Relaxed structures from a DFT study of the reaction N-Hf(NMe2)3* + NH3 + NH3 → N-Hf(NH2)(NMe2)2* + HNMe2 + NH3 (co-reactant's ligand exchange; following N-H* + Hf(NMe2)4 → N-Hf(NMe2)3* + HNMe2; the grafted Hf is bonded to one NH and one NH2 of the surface) on β-Si3N4(0001) with 6.0 NH2 and 6.0 NH per nm²

They can include metastable forms and reference structures, such as a clean host or a free molecule. Learned potentials proposed many of the starting structures, and made any amorphous part.

A slab (C4H58HfN72Si45), relaxed in r2SCAN+rVV10 with the first 60 atoms held:
180
Lattice="13.1581 0 0 -6.5791 11.3953 0 0 0 27.5" pbc="T T F"
H 10.907 0.976 6
H 6.859 1.361 6
H 1.971 1.461 6
H 4.328 4.775 6
H 0.28 5.159 6
H 8.55 5.26 6
H -2.251 8.573 6
H 6.859 8.958 6
H 1.971 9.058 6
H 4.546 1.866 6.36
H -0.657 2.727 6.36
H 9.269 3.005 6.359
H -2.033 5.664 6.36
H 5.922 6.525 6.36
H 2.689 6.803 6.359
H 4.546 9.463 6.36
H -0.657 10.323 6.36
H -3.89 10.602 6.359
N 8.772 0 7.197
Si 10.487 0.212 7.197
Si 7.731 1.379 7.197
Si 1.52 2.207 7.197
N -0.203 2.392 7.197
N 4.609 2.426 7.197
N 8.752 2.779 7.197
N 2.193 3.798 7.197
Si 3.908 4.011 7.197
Si 1.152 5.177 7.197
Si 8.099 6.006 7.197
N -1.97 6.225 7.197
N 6.376 6.191 7.197
N 2.173 6.577 7.197
N -4.386 7.597 7.197
Si -2.672 7.809 7.197
Si 7.731 8.975 7.197
Si 1.52 9.804 7.197
N -0.203 9.989 7.197
N 4.609 10.023 7.197
N -4.406 10.375 7.197
N 4.386 0 8.649
N 10.985 1.02 8.649
N 1.97 1.372 8.649
N 6.783 1.406 8.649
Si 5.059 1.591 8.649
Si -1.152 2.42 8.649
Si 9.251 3.586 8.649
N -2.193 3.799 8.649
N 4.406 4.818 8.649
N 0.203 5.205 8.649
N 8.549 5.171 8.649
Si -1.52 5.389 8.649
Si 5.427 6.218 8.649
Si 2.672 7.384 8.649
N 4.386 7.597 8.649
N -2.173 8.617 8.649
N 1.97 8.969 8.649
N 6.782 9.003 8.649
Si 5.059 9.188 8.649
Si -1.152 10.017 8.649
Si -3.908 11.183 8.649
Si 10.491 0.198 10.1
Si 7.741 1.388 10.099
Si 1.509 2.213 10.092
N -0.217 2.387 10.092
N 4.611 2.413 10.096
N 8.757 2.795 10.096
N 2.192 3.801 10.122
Si 3.911 4.004 10.097
Si 1.157 5.193 10.108
Si 8.086 6.01 10.101
N -1.96 6.21 10.099
N 6.362 6.198 10.092
N 2.18 6.594 10.099
N -4.386 7.6 10.129
Si -2.665 7.795 10.103
Si 7.736 8.989 10.104
Si 1.507 9.804 10.102
N -0.218 9.986 10.094
N 4.619 10.01 10.096
N -4.399 10.391 10.098
N 2.193 11.394 10.122
N 1.973 1.383 11.545
Si 5.076 1.578 11.545
Si -1.169 2.401 11.546
N 4.406 4.817 11.539
N 10.977 1.005 11.552
N 6.795 1.402 11.551
Si 9.246 3.609 11.556
N 0.221 5.213 11.563
N 8.539 5.185 11.556
Si -1.495 5.386 11.565
Si 5.417 6.216 11.553
Si 2.662 7.4 11.566
N -2.173 8.599 11.557
N 1.951 8.977 11.557
N 6.798 9.028 11.563
Si 5.075 9.192 11.564
Si -1.163 9.998 11.553
Si -3.908 11.197 11.559
N -2.19 11.387 11.646
N -2.191 3.797 11.657
N 4.384 7.604 11.658
N -0.153 2.38 12.922
N 4.582 2.463 12.916
N 8.734 2.74 12.937
N 6.428 6.224 12.931
N -0.16 10.004 12.938
N 4.568 10.066 12.945
Si 10.47 0.239 13.025
Si 7.726 1.365 13.009
Si 1.544 2.245 12.971
Si 3.927 4.039 13.008
Si 8.123 6.022 13.018
N -2 6.255 12.95
N 2.149 6.542 12.955
Si -2.673 7.824 13.026
Si 7.725 8.978 13.03
Si 1.535 9.802 13.022
N -4.418 10.361 12.964
N 2.221 3.812 13.133
Si 1.134 5.166 13.053
N -4.381 7.615 13.182
N 2.181 11.394 13.17
H 9.496 2.679 13.613
H -0.525 3.037 13.607
H -2.405 5.626 13.643
H 6.079 6.887 13.622
H 4.158 9.432 13.631
H -3.662 10.304 13.646
H 2.891 6.515 13.653
H -0.552 10.608 13.654
H 4.776 1.955 13.768
N 10.829 1.157 14.43
N 4.366 4.891 14.424
N 8.692 5.198 14.427
N -2.238 8.726 14.441
N 6.725 8.896 14.436
N 2.094 8.989 14.438
N 6.745 1.362 14.456
N 0.28 4.957 14.513
N 1.88 1.621 14.587
H 8.407 4.241 14.568
H 5.334 5.128 14.571
H 1.773 8.049 14.617
H -1.248 8.837 14.614
H 6.049 9.632 14.584
H 1.491 0.696 14.747
H 11.749 1.435 14.741
H -0.457 5.631 14.674
H 2.876 1.558 14.774
H 6.444 2.274 14.777
H 7.194 0.882 15.226
H 10.244 0.952 15.227
H 3.9 4.542 15.259
H 8.653 5.731 15.284
H -2.703 8.393 15.276
H 7.204 8.649 15.29
H 2.114 9.545 15.281
Hf 0.962 3.601 15.994
H 0.001 0.972 16.346
H -1.481 5.655 16.324
N -0.151 1.949 16.557
H 4.708 2.779 16.938
N 2.836 3.78 16.869
H 3.28 1.724 16.971
H 2.665 5.863 17.101
H -0.891 2.012 17.245
H 4.325 5.257 17.221
C 3.672 2.686 17.311
C -1.223 5.433 17.36
N -0.004 4.664 17.458
C 3.274 5.032 17.462
H -2.081 4.897 17.801
H -1.139 6.39 17.9
H 3.735 2.639 18.41
H 3.195 5.008 18.56
C 0.255 4.335 18.845
H 1.175 3.756 18.943
H -0.561 3.735 19.283
H 0.352 5.241 19.463

A slab (C4H58HfN72Si45), relaxed in r2SCAN+rVV10 with the first 60 atoms held:
180
Lattice="13.1581 0 0 -6.5791 11.3953 0 0 0 27.5" pbc="T T F"
H 10.907 0.976 6
H 6.859 1.361 6
H 1.971 1.461 6
H 4.328 4.775 6
H 0.28 5.159 6
H 8.55 5.26 6
H -2.251 8.573 6
H 6.859 8.958 6
H 1.971 9.058 6
H 4.546 1.866 6.36
H -0.657 2.727 6.36
H 9.268 3.005 6.359
H -2.033 5.664 6.36
H 5.922 6.525 6.36
H 2.69 6.803 6.359
H 4.546 9.463 6.36
H -0.657 10.323 6.36
H -3.89 10.602 6.359
N 8.772 0 7.197
Si 10.487 0.212 7.197
Si 7.731 1.378 7.197
Si 1.52 2.207 7.197
N -0.203 2.392 7.197
N 4.609 2.426 7.197
N 8.752 2.779 7.197
N 2.193 3.798 7.197
Si 3.908 4.011 7.197
Si 1.152 5.177 7.197
Si 8.099 6.006 7.197
N -1.97 6.225 7.197
N 6.376 6.19 7.197
N 2.173 6.577 7.197
N -4.386 7.597 7.197
Si -2.672 7.809 7.197
Si 7.731 8.975 7.197
Si 1.52 9.804 7.197
N -0.203 9.989 7.197
N 4.609 10.023 7.197
N -4.406 10.375 7.197
N 4.386 0 8.649
N 10.985 1.02 8.649
N 1.97 1.372 8.649
N 6.782 1.406 8.649
Si 5.059 1.591 8.649
Si -1.152 2.42 8.649
Si 9.251 3.586 8.649
N -2.193 3.798 8.649
N 4.406 4.818 8.649
N 0.203 5.205 8.649
N 8.549 5.171 8.649
Si -1.52 5.39 8.649
Si 5.427 6.218 8.649
Si 2.672 7.384 8.649
N 4.386 7.597 8.649
N -2.173 8.617 8.649
N 1.97 8.969 8.649
N 6.782 9.003 8.649
Si 5.059 9.188 8.649
Si -1.152 10.017 8.649
Si -3.908 11.183 8.649
Si 10.491 0.198 10.099
Si 7.74 1.389 10.101
Si 1.508 2.213 10.091
N -0.217 2.389 10.09
N 4.614 2.414 10.099
N 8.757 2.795 10.096
N 2.192 3.8 10.133
Si 3.913 4.004 10.103
Si 1.157 5.193 10.108
Si 8.085 6.01 10.101
N -1.958 6.212 10.099
N 6.36 6.192 10.094
N 2.181 6.593 10.098
N -4.386 7.599 10.128
Si -2.664 7.796 10.104
Si 7.737 8.988 10.104
Si 1.507 9.803 10.102
N -0.218 9.987 10.094
N 4.619 10.01 10.095
N -4.397 10.389 10.096
N 2.192 11.394 10.125
N 10.979 1.007 11.549
N 1.969 1.379 11.541
Si -1.176 2.408 11.54
N 6.797 1.408 11.555
Si 5.078 1.581 11.551
Si 9.244 3.611 11.555
N -2.194 3.802 11.65
N 4.403 4.81 11.553
N 0.222 5.21 11.564
N 8.536 5.185 11.556
Si -1.495 5.389 11.566
Si 5.416 6.213 11.556
Si 2.664 7.4 11.565
N -2.169 8.6 11.558
N 1.953 8.976 11.558
N 6.798 9.026 11.561
Si 5.077 9.189 11.561
Si -1.159 9.999 11.555
Si -3.906 11.194 11.556
N -2.188 11.39 11.649
N 4.385 7.602 11.655
N -0.163 2.401 12.911
N 4.572 2.46 12.924
N 8.741 2.74 12.937
N 6.433 6.238 12.928
N 2.161 6.53 12.949
N -0.153 10.011 12.937
N 4.57 10.063 12.94
Si 10.479 0.238 13.022
Si 7.729 1.367 13.014
Si 1.528 2.226 12.969
Si 3.923 4.04 13.031
Si 8.126 6.022 13.019
N -1.994 6.258 12.95
Si -2.67 7.827 13.028
Si 7.727 8.975 13.027
Si 1.542 9.806 13.023
N -4.412 10.351 12.953
Si 1.129 5.169 13.057
N 8.769 0.003 13.177
N 2.211 3.794 13.196
N -4.377 7.613 13.182
H 9.499 2.688 13.618
H -0.52 3.063 13.599
H 2.907 6.491 13.644
H 6.091 6.914 13.611
H 4.159 9.432 13.628
H -3.663 10.301 13.643
H -0.536 10.626 13.65
H -2.382 5.631 13.653
H 4.661 1.913 13.769
N 10.867 1.147 14.428
N 4.376 4.925 14.425
N 8.687 5.194 14.428
N -2.236 8.736 14.439
N 6.728 8.899 14.433
N 2.11 8.988 14.429
N 6.743 1.353 14.455
N 0.3 4.958 14.525
H 5.346 5.196 14.494
N 1.773 1.517 14.56
H 8.388 4.241 14.567
H 1.819 8.034 14.585
H -1.247 8.856 14.607
H 6.053 9.636 14.581
H 1.232 0.664 14.672
H 11.8 1.433 14.692
H 6.375 2.253 14.738
H 2.731 1.283 14.795
H -0.433 5.614 14.764
H 7.227 0.937 15.241
H 10.323 0.906 15.244
H 4.034 4.49 15.285
H 8.631 5.728 15.284
H -2.696 8.404 15.277
H 7.208 8.658 15.289
H 2.117 9.522 15.285
Hf 1.168 3.599 15.907
H 1.156 6.735 16.266
H 3.721 2.357 16.372
N 3.108 3.137 16.577
H -1.695 3.974 16.627
N -0.308 2.396 16.679
H 12.252 0.372 16.903
H 10.739 2.38 16.855
H 0.841 0.67 17.008
C -1.55 3.005 17.11
C -0.139 1.083 17.257
C 1.241 6.417 17.306
H 3.501 3.623 17.374
N 1.044 4.989 17.411
H 2.229 6.734 17.679
H 0.489 6.967 17.895
H -1.573 3.165 18.2
H -0.214 1.107 18.356
C 1.085 4.569 18.794
H 0.898 3.495 18.877
H 2.064 4.77 19.261
H 0.331 5.096 19.399

A slab (C4H58HfN72Si45), relaxed in r2SCAN+rVV10 with the first 60 atoms held:
180
Lattice="13.1581 0 0 -6.5791 11.3953 0 0 0 27.5" pbc="T T F"
H 10.907 0.976 6
H 6.859 1.361 6
H 1.971 1.461 6
H 4.328 4.775 6
H 0.28 5.159 6
H 8.55 5.26 6
H -2.251 8.573 6
H 6.859 8.958 6
H 1.971 9.058 6
H 4.546 1.866 6.36
H -0.657 2.727 6.36
H 9.269 3.005 6.359
H -2.033 5.664 6.36
H 5.922 6.525 6.36
H 2.689 6.803 6.359
H 4.546 9.463 6.36
H -0.657 10.323 6.36
H -3.89 10.602 6.359
N 8.772 0 7.197
Si 10.487 0.212 7.197
Si 7.731 1.379 7.197
Si 1.52 2.207 7.197
N -0.203 2.392 7.197
N 4.609 2.426 7.197
N 8.752 2.779 7.197
N 2.193 3.798 7.197
Si 3.908 4.011 7.197
Si 1.152 5.177 7.197
Si 8.099 6.006 7.197
N -1.97 6.225 7.197
N 6.376 6.191 7.197
N 2.173 6.577 7.197
N -4.386 7.597 7.197
Si -2.672 7.809 7.197
Si 7.731 8.975 7.197
Si 1.52 9.804 7.197
N -0.203 9.989 7.197
N 4.609 10.023 7.197
N -4.406 10.375 7.197
N 4.386 0 8.649
N 10.985 1.02 8.649
N 1.97 1.372 8.649
N 6.783 1.406 8.649
Si 5.059 1.591 8.649
Si -1.152 2.42 8.649
Si 9.251 3.586 8.649
N -2.193 3.799 8.649
N 4.406 4.818 8.649
N 0.203 5.205 8.649
N 8.549 5.171 8.649
Si -1.52 5.389 8.649
Si 5.427 6.218 8.649
Si 2.672 7.384 8.649
N 4.386 7.597 8.649
N -2.173 8.617 8.649
N 1.97 8.969 8.649
N 6.782 9.003 8.649
Si 5.059 9.188 8.649
Si -1.152 10.017 8.649
Si -3.908 11.183 8.649
N 8.772 0 10.13
Si 10.492 0.2 10.1
Si 7.737 1.39 10.102
Si 1.507 2.209 10.101
N -0.219 2.392 10.094
N 4.617 2.413 10.095
N 8.759 2.792 10.095
N 2.193 3.799 10.13
Si 3.914 3.999 10.103
Si 1.158 5.19 10.104
Si 8.085 6.006 10.102
N -1.963 6.211 10.095
N 6.361 6.19 10.095
N 2.181 6.591 10.093
N -4.386 7.597 10.132
Si -2.665 7.797 10.102
Si 7.738 8.987 10.102
Si 1.506 9.805 10.101
N -0.219 9.988 10.094
N 4.618 10.011 10.094
N -4.397 10.388 10.095
N 4.385 0 11.647
N 10.99 1.003 11.554
N 1.95 1.374 11.554
N 6.794 1.422 11.557
Si 5.074 1.588 11.558
Si -1.163 2.409 11.554
Si 9.245 3.6 11.556
N 10.964 3.798 11.65
N 4.414 4.799 11.557
N 0.217 5.222 11.56
N 8.529 5.174 11.558
Si -1.502 5.383 11.554
Si 5.415 6.206 11.557
Si 2.669 7.4 11.554
N 4.388 7.598 11.646
N -2.167 8.597 11.558
N 1.952 8.974 11.554
N 6.796 9.019 11.558
Si 5.076 9.184 11.555
Si -1.165 10.006 11.555
Si -3.912 11.198 11.556
N -0.156 2.425 12.935
N 4.562 2.451 12.941
N 8.752 2.727 12.941
N -2.039 6.241 12.936
N 6.417 6.217 12.943
N 2.185 6.521 12.931
N -0.159 10.02 12.935
N 4.559 10.048 12.937
N -4.4 10.32 12.939
Si 10.473 0.226 13.013
Si 7.721 1.364 13.021
Si 1.542 2.207 13.019
Si 3.897 4.024 13.021
Si 1.153 5.161 13.032
Si 8.111 6.01 13.017
Si -2.686 7.826 13.021
Si 7.723 8.963 13.022
Si 1.534 9.808 13.015
N 8.77 0.002 13.181
N 2.195 3.796 13.173
N 8.768 7.597 13.184
H 4.141 1.823 13.626
H 9.509 2.68 13.623
H -0.509 3.079 13.628
H -2.495 5.612 13.597
H 2.933 6.491 13.621
H 6.078 6.896 13.623
H 4.141 9.415 13.618
H -3.65 10.283 13.629
H -0.499 10.696 13.62
H -0.576 5.89 14.255
N 10.922 1.129 14.42
N 6.723 1.291 14.429
N 2.094 1.39 14.434
N 4.328 4.92 14.438
N 0.182 5.218 14.449
N 8.666 5.176 14.44
N -2.231 8.711 14.434
N 6.722 8.895 14.431
N 2.087 8.97 14.422
H 11.912 1.292 14.547
H 8.326 4.229 14.55
H -1.247 8.919 14.534
H 1.786 0.435 14.553
H 6.045 2.026 14.568
H 5.307 5.119 14.582
H 1.737 8.031 14.555
H 6.053 9.641 14.557
H 10.503 0.785 15.274
H 7.211 1.065 15.284
H 1.895 1.944 15.261
H 3.895 4.57 15.283
H 8.5 5.715 15.281
H -2.6 8.317 15.29
H 7.229 8.708 15.286
H 2.019 9.507 15.276
H 2.862 6.866 16.113
H -2.528 5.024 16.298
Hf 0.156 4.915 16.451
H 0.192 1.036 16.595
H -1.131 2.215 16.667
N 0.769 3.036 17.029
N -1.791 5.223 16.969
C -0.174 1.937 17.115
C 2.601 6.913 17.171
H 2.504 1.839 17.304
H 2.442 7.969 17.437
N 1.441 6.105 17.453
C 2 2.72 17.729
H 2.697 3.56 17.679
H 3.475 6.566 17.744
H -2.217 5.571 17.817
H -0.368 1.651 18.161
H 1.815 2.496 18.792
C 1.119 6.059 18.866
H 0.27 5.383 19.051
H 0.836 7.043 19.265
H 1.961 5.678 19.465
